Relaxed structures: CdTe/MgTe on Cd0.6875Mg0.3125Te(001)

Each layer is strained to the substrate's lattice, and an alloy is one quasirandom cell.

Bulk MgTe, strained in its (001) plane (MgTe), relaxed in r2SCAN+rVV10:
{"group": "I-4m2", "cell": {"a": 4.599, "c": 6.386}, "sites": [["Mg", "2d", 0, 0.5, 0.75], ["Te", "2b", 0, 0, 0.5]]}

A superlattice of the two layers (6 Cd, 6 Mg and 12 Te atoms), relaxed in r2SCAN:
24
Lattice="4.599 0 0 0 4.599 0 0 0 38.8398" pbc="T T T"
Cd 0 0 0.793
Te 2.299 0 2.442
Cd 2.299 2.3 4.088
Te 0 2.3 5.735
Cd 0 0 7.382
Te 2.299 0 9.029
Cd 2.299 2.3 10.676
Te 0 2.3 12.323
Cd 0 0 13.971
Te 2.299 0 15.619
Cd 2.299 2.3 17.268
Te 0 2.299 18.926
Mg 0 0 20.502
Te 2.3 0 22.091
Mg 2.3 2.299 23.682
Te 0 2.299 25.273
Mg 0 0 26.863
Te 2.3 0 28.454
Mg 2.3 2.299 30.044
Te 0 2.299 31.634
Mg 0 0 33.223
Te 2.3 0 34.812
Mg 2.3 2.299 36.4
Te 0 2.3 37.975
